Relaxed structures from a DFT study of SiF3CH3 adsorbed on Mo(110)

They can include metastable forms and reference structures, such as a clean host or a free molecule. Learned potentials proposed many of the starting structures, and made any amorphous part.

A slab (CF3H3Mo64Si), relaxed in rev-vdW-DF2 with the first 32 atoms held:
72
Lattice="10.9074 0 0 -3.6358 10.2836 0 0 0 25" pbc="T T F"
Mo 0 0 6
Mo 2.727 0 6
Mo 5.454 0 6
Mo 8.181 0 6
Mo -0.909 2.571 6
Mo 1.818 2.571 6
Mo 4.545 2.571 6
Mo 7.272 2.571 6
Mo -1.818 5.142 6
Mo 0.909 5.142 6
Mo 3.636 5.142 6
Mo 6.363 5.142 6
Mo -2.727 7.713 6
Mo 0 7.713 6
Mo 2.727 7.713 6
Mo 5.454 7.713 6
Mo 0.909 1.285 8.226
Mo 3.636 1.285 8.226
Mo 6.363 1.285 8.226
Mo 9.089 1.285 8.226
Mo 0 3.856 8.226
Mo 2.727 3.856 8.226
Mo 5.454 3.856 8.226
Mo 8.181 3.856 8.226
Mo -0.909 6.427 8.226
Mo 1.818 6.427 8.226
Mo 4.545 6.427 8.226
Mo 7.272 6.427 8.226
Mo -1.818 8.998 8.226
Mo 0.909 8.998 8.226
Mo 3.636 8.998 8.226
Mo 6.363 8.998 8.226
Mo 0.002 0.001 10.464
Mo 2.728 0 10.461
Mo 5.454 0.001 10.461
Mo 8.182 0.003 10.464
Mo -0.909 2.573 10.466
Mo 1.818 2.575 10.469
Mo 4.543 2.572 10.463
Mo 7.271 2.571 10.461
Mo -1.816 5.14 10.463
Mo 0.908 5.137 10.467
Mo 3.636 5.138 10.466
Mo 6.364 5.142 10.462
Mo -2.727 7.713 10.461
Mo -0.002 7.714 10.46
Mo 2.726 7.713 10.462
Mo 5.453 7.711 10.465
Mo 0.906 1.272 12.588
Mo 3.637 1.276 12.594
Mo 6.361 1.284 12.6
Mo 9.084 1.28 12.597
Mo -0.009 3.857 12.619
Mo 2.737 3.858 12.615
Mo 5.462 3.859 12.593
Mo 8.174 3.855 12.593
Mo -0.91 6.437 12.591
Mo 1.821 6.441 12.584
Mo 4.55 6.431 12.598
Mo 7.273 6.429 12.601
Mo -1.817 8.995 12.601
Mo 0.907 8.999 12.601
Mo 3.633 8.997 12.601
Mo 6.362 8.996 12.6
F 0.077 3.826 15.438
F 2.644 3.851 15.465
H 1.308 6.685 15.637
Si 1.348 4.326 16.282
C 1.327 6.13 16.589
H 0.435 6.41 17.168
H 2.222 6.434 17.151
F 1.34 3.482 17.628

A slab (CF3H3Mo64Si), relaxed in rev-vdW-DF2 with the first 32 atoms held:
72
Lattice="10.9074 0 0 -3.6358 10.2836 0 0 0 25" pbc="T T F"
Mo 0 0 6
Mo 2.727 0 6
Mo 5.454 0 6
Mo 8.181 0 6
Mo -0.909 2.571 6
Mo 1.818 2.571 6
Mo 4.545 2.571 6
Mo 7.272 2.571 6
Mo -1.818 5.142 6
Mo 0.909 5.142 6
Mo 3.636 5.142 6
Mo 6.363 5.142 6
Mo -2.727 7.713 6
Mo 0 7.713 6
Mo 2.727 7.713 6
Mo 5.454 7.713 6
Mo 0.909 1.285 8.226
Mo 3.636 1.285 8.226
Mo 6.363 1.285 8.226
Mo 9.089 1.285 8.226
Mo 0 3.856 8.226
Mo 2.727 3.856 8.226
Mo 5.454 3.856 8.226
Mo 8.181 3.856 8.226
Mo -0.909 6.427 8.226
Mo 1.818 6.427 8.226
Mo 4.545 6.427 8.226
Mo 7.272 6.427 8.226
Mo -1.818 8.998 8.226
Mo 0.909 8.998 8.226
Mo 3.636 8.998 8.226
Mo 6.363 8.998 8.226
Mo -0.001 0.001 10.46
Mo 8.182 0 10.462
Mo -0.909 2.57 10.462
Mo 1.817 2.57 10.461
Mo 4.544 2.571 10.463
Mo 7.271 2.569 10.466
Mo -1.815 5.146 10.468
Mo 0.908 5.14 10.461
Mo 3.638 5.141 10.459
Mo 6.363 5.142 10.463
Mo 0.001 7.715 10.469
Mo 2.725 7.716 10.462
Mo 5.454 7.713 10.46
Mo 8.179 7.713 10.463
Mo -0.906 10.282 10.466
Mo 1.815 10.28 10.469
Mo 0.907 1.288 12.601
Mo 3.635 1.296 12.59
Mo 6.368 1.291 12.598
Mo 9.093 1.284 12.599
Mo 0.003 3.853 12.597
Mo 2.729 3.856 12.601
Mo 5.451 3.86 12.6
Mo 8.181 3.855 12.601
Mo -0.911 6.423 12.608
Mo 1.822 6.417 12.577
Mo 4.546 6.425 12.6
Mo 7.265 6.426 12.596
Mo -1.831 9 12.581
Mo 0.91 8.996 12.637
Mo 3.643 8.999 12.589
Mo 6.36 8.998 12.601
F 0.823 8.967 15.323
H 2.24 6.166 15.6
F -0.75 6.993 15.823
Si 0.542 7.761 16.356
C 1.994 6.664 16.552
H 2.873 7.242 16.873
H 1.787 5.888 17.304
F 0.129 8.465 17.718

A slab (CF3H3Mo64Si), relaxed in rev-vdW-DF2 with the first 32 atoms held:
72
Lattice="10.9074 0 0 -3.6358 10.2836 0 0 0 25" pbc="T T F"
Mo 0 0 6
Mo 2.727 0 6
Mo 5.454 0 6
Mo 8.181 0 6
Mo -0.909 2.571 6
Mo 1.818 2.571 6
Mo 4.545 2.571 6
Mo 7.272 2.571 6
Mo -1.818 5.142 6
Mo 0.909 5.142 6
Mo 3.636 5.142 6
Mo 6.363 5.142 6
Mo -2.727 7.713 6
Mo 0 7.713 6
Mo 2.727 7.713 6
Mo 5.454 7.713 6
Mo 0.909 1.285 8.226
Mo 3.636 1.285 8.226
Mo 6.363 1.285 8.226
Mo 9.089 1.285 8.226
Mo 0 3.856 8.226
Mo 2.727 3.856 8.226
Mo 5.454 3.856 8.226
Mo 8.181 3.856 8.226
Mo -0.909 6.427 8.226
Mo 1.818 6.427 8.226
Mo 4.545 6.427 8.226
Mo 7.272 6.427 8.226
Mo -1.818 8.998 8.226
Mo 0.909 8.998 8.226
Mo 3.636 8.998 8.226
Mo 6.363 8.998 8.226
Mo 0.002 0.001 10.466
Mo 2.725 0.001 10.463
Mo 5.454 -0.001 10.461
Mo 8.181 0.002 10.464
Mo -0.905 2.572 10.469
Mo 1.813 2.569 10.467
Mo 4.547 2.57 10.46
Mo 7.271 2.572 10.461
Mo -1.817 5.141 10.463
Mo 0.906 5.141 10.466
Mo 3.636 5.141 10.462
Mo 6.363 5.142 10.461
Mo -2.727 7.712 10.461
Mo -0.001 7.714 10.462
Mo 2.725 7.711 10.465
Mo 5.456 7.715 10.464
Mo 0.913 1.277 12.617
Mo 3.645 1.287 12.591
Mo 6.36 1.285 12.601
Mo 9.079 1.278 12.588
Mo -0.002 3.866 12.618
Mo 2.739 3.864 12.583
Mo 5.455 3.855 12.601
Mo 8.171 3.854 12.593
Mo -0.91 6.436 12.592
Mo 1.82 6.434 12.598
Mo 4.545 6.425 12.6
Mo 7.27 6.425 12.6
Mo -1.817 8.992 12.593
Mo 0.91 9 12.601
Mo 3.634 8.997 12.6
Mo 6.36 8.991 12.597
F 0.015 3.796 15.437
F 0.848 1.368 15.473
H 3.131 3.486 15.631
Si 0.892 2.752 16.284
C 2.597 3.344 16.584
H 2.582 4.303 17.12
H 3.156 2.612 17.185
F 0.092 2.5 17.633

A slab (CF3H3Mo64Si), relaxed in rev-vdW-DF2 with the first 32 atoms held:
72
Lattice="10.9074 0 0 -3.6358 10.2836 0 0 0 25" pbc="T T F"
Mo 0 0 6
Mo 2.727 0 6
Mo 5.454 0 6
Mo 8.181 0 6
Mo -0.909 2.571 6
Mo 1.818 2.571 6
Mo 4.545 2.571 6
Mo 7.272 2.571 6
Mo -1.818 5.142 6
Mo 0.909 5.142 6
Mo 3.636 5.142 6
Mo 6.363 5.142 6
Mo -2.727 7.713 6
Mo 0 7.713 6
Mo 2.727 7.713 6
Mo 5.454 7.713 6
Mo 0.909 1.285 8.226
Mo 3.636 1.285 8.226
Mo 6.363 1.285 8.226
Mo 9.089 1.285 8.226
Mo 0 3.856 8.226
Mo 2.727 3.856 8.226
Mo 5.454 3.856 8.226
Mo 8.181 3.856 8.226
Mo -0.909 6.427 8.226
Mo 1.818 6.427 8.226
Mo 4.545 6.427 8.226
Mo 7.272 6.427 8.226
Mo -1.818 8.998 8.226
Mo 0.909 8.998 8.226
Mo 3.636 8.998 8.226
Mo 6.363 8.998 8.226
Mo 5.455 0.001 10.46
Mo 8.181 0.001 10.46
Mo -0.91 2.571 10.46
Mo 1.818 2.572 10.463
Mo 4.542 2.567 10.468
Mo 7.272 2.571 10.462
Mo -1.818 5.141 10.462
Mo 0.909 5.142 10.46
Mo 3.636 5.142 10.463
Mo 6.364 5.143 10.467
Mo -2.724 7.717 10.469
Mo -0.004 7.714 10.462
Mo 2.729 7.711 10.458
Mo 5.453 7.713 10.463
Mo -3.633 10.282 10.465
Mo -0.911 10.282 10.469
Mo 0.902 1.297 12.581
Mo 3.64 1.289 12.609
Mo 6.367 1.284 12.597
Mo 9.086 1.286 12.601
Mo -0.001 3.859 12.601
Mo 2.726 3.863 12.596
Mo 5.455 3.857 12.601
Mo 8.183 3.854 12.599
Mo -0.908 6.42 12.589
Mo 1.821 6.427 12.6
Mo 4.541 6.428 12.6
Mo 7.268 6.421 12.598
Mo -1.815 8.998 12.636
Mo 0.92 8.997 12.576
Mo 3.637 8.996 12.6
Mo 6.353 8.995 12.59
F -1.805 9.112 15.333
H 1.302 8.652 15.597
F 3.216 0.95 15.789
Si -0.741 9.774 16.347
C 0.757 8.741 16.55
H 0.485 7.73 16.884
H 1.432 9.19 17.293
F -1.529 9.968 17.713

A slab (CF3H3Mo64Si), relaxed in rev-vdW-DF2 with the first 32 atoms held:
72
Lattice="10.9074 0 0 -3.6358 10.2836 0 0 0 25" pbc="T T F"
Mo 0 0 6
Mo 2.727 0 6
Mo 5.454 0 6
Mo 8.181 0 6
Mo -0.909 2.571 6
Mo 1.818 2.571 6
Mo 4.545 2.571 6
Mo 7.272 2.571 6
Mo -1.818 5.142 6
Mo 0.909 5.142 6
Mo 3.636 5.142 6
Mo 6.363 5.142 6
Mo -2.727 7.713 6
Mo 0 7.713 6
Mo 2.727 7.713 6
Mo 5.454 7.713 6
Mo 0.909 1.285 8.226
Mo 3.636 1.285 8.226
Mo 6.363 1.285 8.226
Mo 9.089 1.285 8.226
Mo 0 3.856 8.226
Mo 2.727 3.856 8.226
Mo 5.454 3.856 8.226
Mo 8.181 3.856 8.226
Mo -0.909 6.427 8.226
Mo 1.818 6.427 8.226
Mo 4.545 6.427 8.226
Mo 7.272 6.427 8.226
Mo -1.818 8.998 8.226
Mo 0.909 8.998 8.226
Mo 3.636 8.998 8.226
Mo 6.363 8.998 8.226
Mo 0 -0.001 10.461
Mo 2.726 0.001 10.462
Mo 8.182 0.002 10.464
Mo -0.907 2.571 10.466
Mo 1.816 2.572 10.462
Mo 4.545 2.571 10.461
Mo 7.273 2.573 10.464
Mo -1.815 5.144 10.469
Mo 0.904 5.14 10.467
Mo 3.638 5.141 10.46
Mo 6.362 5.142 10.461
Mo -2.725 7.711 10.463
Mo -0.003 7.711 10.466
Mo 2.728 7.712 10.462
Mo 5.455 7.713 10.461
Mo 1.816 10.282 10.465
Mo 0.91 1.28 12.594
Mo 3.637 1.288 12.601
Mo 6.361 1.284 12.6
Mo 9.088 1.279 12.597
Mo 0.003 3.847 12.612
Mo 8.17 3.849 12.589
Mo 2.735 3.858 12.593
Mo 5.45 3.856 12.601
Mo -0.91 6.436 12.622
Mo 1.831 6.434 12.582
Mo 4.546 6.426 12.601
Mo 7.261 6.425 12.592
Mo -1.818 9.008 12.591
Mo 0.912 9.006 12.598
Mo 3.637 8.995 12.6
Mo 6.361 8.996 12.6
F -0.894 6.384 15.391
F -0.071 3.956 15.54
H 2.215 6.077 15.63
Si -0.03 5.37 16.291
C 1.673 5.971 16.584
H 1.656 6.949 17.084
H 2.227 5.26 17.215
F -0.847 5.185 17.641
